Relaxed surfaces of IrAl5Te6Bi6O36 (P321)

Miller indices refer to the conventional cell with roughly a = 8.8 Å, c = 9.9 Å. A slab's termination, or an adsorbate's site, needn't be the most stable one. Unless it was free, the lattice is the bulk crystal's, which may come from another functional.

A (10-12) slab (15 Al, 18 Bi, 3 Ir, 108 O and 18 Te atoms), relaxed in r2SCAN:
162
Lattice="8.8625 0 0 0 18.3212 0 0 0 28.1213" pbc="T T F"
O 7.556 1.492 7.4
O 2.799 10.142 7.402
Bi 2.997 7.052 8.128
Te 4.495 10.433 8.283
O 5.689 17.574 8.375
O 0.273 17.911 8.409
Te 6.028 1.419 8.476
O 5.739 3.24 8.634
O 4.597 8.212 8.593
O 1.368 8.357 8.594
O 2.91 17.302 8.586
O 7.416 7.97 8.725
O 4.387 12.293 8.683
Al 8.826 1.345 8.792
Al 1.656 10.326 8.804
O 1.237 12.029 8.768
O 0.346 3.079 8.891
Bi 2.642 13.499 9.036
Bi 7.673 4.477 9.211
O 4.453 0.987 9.707
Ir 4.5 17.352 9.704
O 4.57 15.368 9.822
O 1.17 15.476 9.784
Te 1.404 17.349 9.781
O 7.297 1.197 9.9
O 0.306 6.157 9.925
Al 5.958 8.132 9.893
Te 8.818 8.071 9.942
O 0.168 9.986 9.936
O 3.149 10.178 9.862
O 2.976 6.016 10.035
O 5.756 6.211 9.955
O 5.882 10.017 9.959
O 7.36 15.092 9.983
O 1.334 0.979 10.116
Bi 7.328 11.536 10.528
Bi 2.815 2.541 10.674
O 2.931 17.263 11.073
O 7.401 8.108 11.233
O 0.137 13.347 11.243
Te 5.932 15.096 11.162
Al 8.789 15.237 11.152
O 5.656 17.138 11.229
O 0.116 17.157 11.235
Te 4.493 6.025 11.327
O 1.317 7.915 11.315
O 4.663 7.952 11.345
O 2.925 13.054 11.282
O 5.734 13.194 11.287
O 7.426 3.918 11.382
O 1.386 4.143 11.39
O 4.576 4.114 11.354
Al 1.517 6.058 11.362
Bi 3.067 9.45 11.923
Bi 7.438 0.336 12.018
O 2.985 6.117 12.512
O 7.349 15.333 12.466
O 0.152 1.991 12.649
O 5.726 1.998 12.631
O 4.563 11.145 12.633
O 1.312 11.173 12.598
Al 4.402 13.053 12.586
Te 1.476 13.158 12.562
O 4.606 14.956 12.604
O 1.286 15.074 12.594
Te 0.004 3.919 12.706
Al 5.886 3.885 12.668
O 0.195 5.827 12.729
O 2.919 1.781 12.81
O 5.739 5.781 12.768
O 7.322 10.943 12.758
Bi 2.982 16.488 13.235
Bi 7.345 7.359 13.443
O 2.961 13.173 13.762
O 7.348 3.931 13.852
O 5.673 9.012 14.047
O 0.183 12.932 14.023
O 1.242 18.198 13.979
O 4.625 18.186 13.998
Al 1.437 1.76 14.061
Te 4.457 1.76 14.061
O 1.242 3.643 14.143
O 4.625 3.654 14.124
O 0.183 8.908 14.098
Ir 0.049 10.92 14.061
Te 5.816 10.92 14.061
O 5.673 12.828 14.075
O 7.348 17.909 14.27
O 2.961 8.668 14.36
Bi 7.345 14.481 14.679
Bi 2.982 5.353 14.887
O 2.919 1.738 15.312
O 7.322 10.897 15.363
O 0.195 16.014 15.393
O 5.739 16.06 15.353
Te 0.004 17.921 15.415
O 0.152 1.528 15.472
O 5.726 1.521 15.49
O 1.286 6.767 15.527
O 4.606 6.885 15.518
Al 4.402 8.787 15.536
O 1.312 10.667 15.524
O 4.563 10.696 15.489
Al 5.886 17.956 15.453
Te 1.476 8.682 15.559
O 2.985 15.723 15.609
O 7.349 6.508 15.655
Bi 7.438 3.183 16.103
Bi 3.067 12.391 16.198
O 1.386 17.698 16.731
O 7.426 17.922 16.739
O 5.734 8.647 16.834
O 2.925 8.786 16.84
O 1.317 13.925 16.806
O 4.663 13.888 16.777
Al 1.517 15.782 16.759
Te 4.493 15.816 16.795
O 4.576 17.726 16.768
O 0.116 4.683 16.887
O 5.656 4.703 16.892
O 0.137 8.494 16.878
O 7.401 13.733 16.888
O 2.931 4.577 17.048
Al 8.789 6.603 16.969
Te 5.932 6.744 16.959
Bi 2.815 0.978 17.448
Bi 7.328 10.304 17.594
O 1.334 2.541 18.005
O 7.36 6.749 18.138
O 2.976 15.825 18.086
O 7.297 2.322 18.221
O 5.882 11.824 18.162
O 0.168 11.854 18.185
Al 5.958 13.708 18.228
Te 8.818 13.769 18.179
O 5.756 15.629 18.166
O 0.306 15.684 18.197
Te 1.404 4.491 18.341
O 1.17 6.365 18.337
O 4.57 6.472 18.299
O 3.149 11.662 18.259
O 4.453 2.532 18.414
Ir 4.5 4.489 18.417
Bi 7.673 17.363 18.91
Bi 2.642 8.341 19.086
O 0.346 0.44 19.23
Al 8.826 2.174 19.329
Al 1.656 11.515 19.317
O 4.387 9.547 19.438
O 1.237 9.811 19.354
O 7.416 13.871 19.397
O 5.739 0.28 19.487
O 2.91 4.539 19.536
O 1.368 13.483 19.527
O 4.597 13.629 19.528
Te 6.028 2.1 19.645
O 0.273 3.93 19.712
O 5.689 4.266 19.747
Te 4.495 11.408 19.838
Bi 2.997 14.789 19.993
O 7.556 2.028 20.721
O 2.799 11.699 20.719

A (01-12) slab (15 Al, 18 Bi, 3 Ir, 108 O and 18 Te atoms), relaxed in r2SCAN:
162
Lattice="8.8625 0 0 0 18.3212 0 0 0 26.9762" pbc="T T F"
O 7.585 10.03 7.01
O 2.734 1.792 7.487
O 5.648 2.227 7.488
Bi 2.877 3.82 7.516
O 4.741 10.881 7.502
Te 4.69 0.571 7.643
O 1.226 10.959 7.556
O 0.151 1.877 7.725
O 5.177 7.951 7.76
Te 6.124 9.485 8.029
Al 1.445 0.645 8.24
Al 0.152 9.607 8.185
O 6.04 17.646 8.16
Bi 1.837 15.923 8.307
O 0.347 17.45 8.285
O 1.251 8.245 8.415
O 2.834 17.768 8.424
O 2.956 13.006 8.584
Bi 7.326 6.302 8.842
O 7.347 3.908 8.872
O 4.497 4.147 8.928
O 5.714 13.257 8.86
O 0.236 13.442 8.865
O 1.296 4.117 8.95
O 7.531 8.543 8.979
Ir 4.45 11.786 9.129
Te 1.41 12.003 9.098
Al 5.854 2.716 9.238
Te 8.761 2.707 9.378
O 4.592 1.298 9.5
O 5.853 10.466 9.687
O 0.14 10.634 9.737
O 2.944 10.831 9.844
Bi 7.377 17.549 9.771
O 1.264 1.39 9.907
O 7.283 1.629 9.901
Bi 2.724 8.316 9.853
O 2.895 5.998 10.149
O 7.421 15.166 10.089
O 0.056 6.216 10.331
O 5.774 6.247 10.345
O 1.281 15.441 10.317
O 4.674 15.506 10.274
Al 8.838 14.026 10.623
Te 5.892 14.111 10.566
Al 1.437 4.849 10.743
Te 4.377 4.876 10.759
O 5.636 3.475 11.01
O 1.305 12.701 10.994
O 4.512 12.745 10.979
O 0.133 3.558 11.075
O 2.9 3.767 11.229
O 7.362 12.943 11.169
Bi 3.132 1.279 11.302
Bi 7.447 10.617 11.431
O 2.988 17.285 11.535
O 7.376 8.143 11.681
O 1.317 8.367 11.659
O 0.259 17.533 11.709
O 5.693 17.644 11.698
O 4.638 8.361 11.771
Al 4.486 16.193 11.99
Te 8.848 7.028 12.127
Te 1.547 16.138 12.11
Al 5.891 7.043 12.178
O 1.265 5.652 12.421
O 0.192 14.772 12.421
O 5.765 14.804 12.396
O 4.632 5.648 12.458
O 3.012 15.011 12.539
Bi 2.892 12.625 12.576
O 7.374 5.918 12.708
Bi 7.34 3.564 12.918
O 2.948 10.256 12.923
O 7.365 1.182 13.036
O 1.433 1.415 13.093
O 0.276 10.52 13.122
O 5.708 10.576 13.062
O 4.616 1.434 13.182
Ir 0.026 0 13.488
Te 5.847 0 13.488
Al 1.548 9.161 13.488
Te 4.448 9.161 13.488
O 4.616 16.887 13.795
O 5.708 7.746 13.914
O 0.276 7.801 13.854
O 1.433 16.906 13.883
O 7.365 17.139 13.941
O 2.948 8.065 14.053
Bi 7.34 14.757 14.058
O 7.374 12.403 14.269
O 3.012 3.31 14.437
Bi 2.892 5.696 14.4
O 4.632 12.673 14.518
O 0.192 3.549 14.556
O 5.765 3.517 14.58
O 1.265 12.669 14.555
Al 5.891 11.278 14.798
Te 8.848 11.294 14.849
Te 1.547 2.183 14.866
Al 4.486 2.129 14.986
O 4.638 9.96 15.206
O 5.693 0.678 15.279
O 0.259 0.788 15.267
O 1.317 9.954 15.317
O 7.376 10.178 15.296
O 2.988 1.036 15.441
Bi 7.447 7.705 15.545
O 2.9 14.554 15.748
Bi 3.132 17.042 15.675
O 7.362 5.378 15.807
O 0.133 14.763 15.902
O 1.305 5.62 15.983
O 4.512 5.576 15.997
O 5.636 14.846 15.966
Te 4.377 13.445 16.217
Al 1.437 13.472 16.233
Te 5.892 4.21 16.41
Al 8.838 4.295 16.353
O 0.056 12.105 16.646
O 5.774 12.074 16.632
O 4.674 2.815 16.702
O 1.281 2.88 16.659
O 2.895 12.323 16.828
O 7.421 3.155 16.887
O 2.944 7.49 17.132
Bi 2.724 10.005 17.123
O 7.283 16.692 17.075
O 1.264 16.931 17.069
Bi 7.377 0.772 17.205
O 0.14 7.687 17.24
O 5.853 7.855 17.289
O 4.592 17.023 17.476
Te 8.761 15.614 17.599
Al 5.854 15.605 17.738
Ir 4.45 6.535 17.847
Te 1.41 6.319 17.879
O 7.531 9.778 17.997
O 1.296 14.204 18.026
O 4.497 14.174 18.048
O 0.236 4.88 18.111
O 5.714 5.065 18.117
Bi 7.326 12.019 18.134
O 7.347 14.413 18.104
O 2.956 5.315 18.393
O 2.834 0.553 18.552
O 1.251 10.076 18.561
O 0.347 0.871 18.691
Bi 1.837 2.398 18.669
Al 1.445 17.676 18.737
O 6.04 0.675 18.817
Al 0.152 8.714 18.791
Te 6.124 8.836 18.947
O 5.177 10.37 19.217
O 0.151 16.444 19.252
Te 4.69 17.75 19.333
O 1.226 7.362 19.42
O 4.741 7.44 19.474
Bi 2.877 14.501 19.46
O 5.648 16.094 19.489
O 2.734 16.529 19.489
O 7.585 8.291 19.966

A (10-11) slab (10 Al, 12 Bi, 2 Ir, 72 O and 12 Te atoms), relaxed in r2SCAN with the first 47 atoms held:
108
Lattice="8.8625 0 0 4.4312 12.6073 0 0 0 27.9532" pbc="T T F"
Al 5.903 8.781 11.461
Te 8.862 8.811 11.471
O 2.87 3.651 11.665
O 8.977 3.488 11.842
O 5.85 3.501 11.861
Bi 7.414 5.274 11.943
O 5.73 6.98 12.077
O 9.062 6.993 12.093
O 2.948 6.785 12.331
Al 8.862 1.679 12.448
Te 5.945 1.666 12.518
O 7.375 9.244 12.623
O 4.616 9.043 12.85
O 10.169 9.053 12.871
Bi 11.829 10.786 12.936
O 4.658 12.486 13.038
O 10.175 12.476 13.162
O 7.435 12.356 13.319
Te 4.431 7.23 13.483
Al 10.351 7.23 13.483
O 7.435 2.104 13.646
O 1.313 1.983 13.803
O 4.658 1.973 13.927
Bi 2.967 3.673 14.029
O 4.616 5.416 14.115
O 10.169 5.406 14.094
O 7.375 5.216 14.342
Te 1.514 0.186 14.447
Al 4.431 0.173 14.517
O 2.948 7.674 14.634
O 5.73 7.479 14.888
O 9.062 7.466 14.872
Bi 7.414 9.185 15.022
O 5.85 10.958 15.104
O 8.977 10.971 15.123
O 11.732 10.808 15.3
Te 8.862 5.648 15.494
Al 5.903 5.678 15.504
O 2.964 0.665 15.633
O 9.005 0.475 15.805
O 5.672 0.426 15.944
Bi 7.344 2.146 16.019
O 9.043 3.838 16.138
O 5.717 3.887 16.141
O 2.946 3.677 16.415
Ir 4.431 11.197 16.527
Te 10.266 11.197 16.527
O 7.586 4.753 7.298
O 5.007 6.125 7.562
O 9.713 6.588 7.953
Bi 7.493 8.661 8.068
O 5.825 9.989 8.147
O 8.859 10.085 8.233
Te 6.104 4.965 8.396
O 11.763 9.693 8.369
Al 8.947 5.112 8.549
O 5.741 3.137 8.889
O 9.13 3.274 8.921
Bi 7.352 0.872 9.012
O 4.52 12.095 8.957
O 10.26 12.196 9.021
Bi 2.511 7.067 9.159
O 3.011 2.814 9.306
Al 10.274 10.433 9.298
Te 4.414 10.249 9.391
O 7.447 5.562 9.642
O 4.766 5.097 10.045
O 10.24 5.178 9.984
O 4.672 8.52 10.12
O 10.136 8.588 10.087
O 7.394 8.368 10.307
Te 1.385 3.297 10.432
Ir 4.396 3.353 10.378
O 11.84 10.693 10.677
O 5.795 10.606 10.907
O 9.002 10.646 10.931
Bi 7.305 12.13 10.914
O 1.226 1.461 11.002
O 4.605 1.485 11.152
O 7.385 1.19 11.338
O 7.402 6.143 16.685
O 4.565 6.002 16.813
O 10.148 5.898 16.91
Bi 2.802 7.608 16.888
O 10.066 9.321 16.993
O 7.253 9.198 17.311
O 4.452 9.434 17.276
Al 1.507 4.048 17.595
Te 4.386 4.249 17.569
O 11.728 11.559 17.719
Bi 2.934 0.65 17.858
O 5.774 11.58 17.882
O 9.013 11.338 17.954
O 1.387 2.197 18.068
O 7.482 2.035 18.339
O 4.662 2.387 18.328
Al 8.755 9.511 18.358
O 2.932 4.645 18.669
Te 5.983 9.566 18.705
O 5.783 4.556 18.837
O 9.124 4.224 19.015
Bi 7.664 6.445 18.962
O 9.128 7.899 18.963
Al 6.139 2.874 19.241
O 5.9 7.742 19.188
Te 8.851 2.471 19.659
O 7.528 10.05 19.676
O 7.183 2.883 20.636

A (11-21) slab (15 Al, 18 Bi, 3 Ir, 108 O and 18 Te atoms), relaxed in r2SCAN with the first 64 atoms held:
162
Lattice="13.3634 0 0 4.5471 12.566 0 0 0 27.2186" pbc="T T F"
O 15.856 12.025 11.281
O 8.461 3.526 11.386
O 5.397 7.757 11.396
Al 1.78 1.249 11.617
Al 12.205 5.45 11.601
Al 9.277 9.622 11.601
O 3.561 0.549 11.886
O 13.956 4.729 11.85
O 11.034 8.917 11.87
Bi 5.467 10.074 11.911
Bi 11.298 1.726 11.96
O 5.766 2.852 11.967
Bi 8.395 5.852 11.975
O 2.749 6.965 12.042
O 13.146 11.325 11.984
Al 7.51 2.144 12.295
Al 4.522 6.298 12.268
Ir 14.972 10.504 12.281
O 11.308 4.042 12.53
O 8.353 8.191 12.512
O 5.424 12.395 12.524
O 6.192 5.537 12.805
O 16.703 9.617 12.839
O 9.133 1.372 12.935
O 3.873 4.648 12.97
O 6.788 0.55 13.063
O 14.276 8.814 13.151
O 1.715 1.989 13.378
O 12.153 6.195 13.383
O 9.196 10.343 13.368
Te 5.551 3.895 13.565
Te 15.976 8.006 13.665
Te 12.964 12.298 13.665
O 7.337 3.217 13.862
Bi 1.695 4.326 13.927
O 4.375 7.281 13.901
Bi 4.645 0.084 13.976
O 12.395 1.283 14.049
Bi 12.084 8.516 13.991
O 6.499 9.656 14.037
O 14.726 11.534 14.006
O 9.47 5.474 14.071
Te 0.804 0.564 14.307
Te 11.251 4.769 14.319
Te 8.267 8.926 14.295
O 4.698 2.396 14.478
O 12.032 10.851 14.545
O 15.068 6.601 14.609
O 12.9 3.954 14.907
O 9.916 8.128 14.908
O 7.001 12.326 14.903
O 10.588 3.115 15.064
O 7.605 7.285 15.067
O 4.685 11.487 15.068
O 5.432 4.711 15.333
O 8.335 0.443 15.447
O 15.946 8.778 15.437
Al 12.216 2.308 15.652
Al 9.266 6.501 15.668
Al 6.327 10.702 15.652
O 0.609 1.604 15.921
O 11.047 5.801 15.937
O 8.078 9.981 15.902
Bi 8.406 2.761 15.962
O 8.606 5.781 6.764
O 11.306 2.463 7.453
O 5.66 10.862 7.564
O 5.859 6.012 7.942
Bi 0.912 0.357 8.006
Bi 11.389 4.447 7.975
O 16.362 10.153 7.974
O 8.727 1.717 8.087
Ir 7.65 5.379 8.121
Bi 8.324 9.189 8.214
Al 10.514 1.212 8.395
Al 4.716 9.656 8.429
O 14.205 2.795 8.566
O 11.167 7.05 8.561
O 8.484 11.235 8.555
O 12.215 0.268 8.776
O 14.414 12.058 8.84
O 9.346 4.392 8.874
O 4.059 7.927 8.855
O 6.373 8.72 8.979
O 6.905 3.713 9.071
O 4.692 1.036 9.469
O 15.098 5.179 9.475
O 12.148 9.441 9.495
Te 15.976 11.168 9.489
Te 8.492 2.752 9.615
Te 5.524 7.019 9.608
O 7.299 6.212 9.937
O 2 0.221 9.96
O 10.29 2.096 9.999
O 12.351 4.387 9.978
O 9.383 8.668 9.99
O 4.423 10.557 10.002
Bi 12.14 11.55 9.985
Bi 4.589 3.125 10.07
Bi 15.042 7.235 10.069
Te 14.194 3.665 10.188
Te 11.278 7.896 10.183
Te 8.386 12.12 10.253
O 15.1 9.723 10.44
O 4.552 5.627 10.478
O 7.537 1.4 10.576
O 12.953 7.057 10.85
O 2.515 2.862 10.895
O 10.029 11.288 10.895
O 7.685 10.487 11.031
O 13.528 2.075 11.106
O 10.588 6.312 11.121
O 13.23 8.007 15.901
Bi 15.876 11.079 16.014
O 2.818 4.08 16.101
Bi 5.311 6.993 16.054
O 10.239 12.243 16.064
Ir 4.552 3.223 16.368
Al 15.085 7.336 16.377
Al 12.05 11.571 16.356
O 11.349 0.878 16.62
O 8.414 5.047 16.619
O 5.449 9.261 16.621
O 6.261 2.402 16.848
O 3.319 6.64 16.937
O 13.683 10.731 16.913
O 14.288 5.806 17.047
O 11.4 9.896 16.964
O 3.854 1.642 17.152
O 12.057 3.114 17.376
O 9.14 7.27 17.386
O 6.226 11.452 17.378
Te 13.033 9 17.475
Te 5.606 0.591 17.76
Bi 12.269 5.467 17.831
Bi 9.195 9.673 17.838
Bi 1.683 1.413 17.929
O 14.765 8.456 17.876
O 9.426 2.327 17.991
Te 2.602 5.01 18.045
O 6.502 6.502 18.023
O 16.94 10.705 18.016
O 11.89 12.47 17.959
O 4.366 4.134 18.066
Te 11.223 1.676 18.385
O 1.454 3.432 18.369
Te 8.309 5.853 18.397
Te 5.394 10.071 18.392
O 12.106 7.78 18.517
O 9.133 11.761 18.543
O 12.997 1.04 18.902
O 10.077 5.204 18.884
O 7.174 9.387 18.875
O 10.776 0.027 19.246
Al 9.47 3.572 19.304
O 7.83 4.215 19.267
Al 6.557 7.748 19.314
O 4.933 8.438 19.276
Al 16.967 11.948 19.311
O 10.909 2.763 19.927
O 8.009 6.966 19.934
O 5.07 11.18 19.926
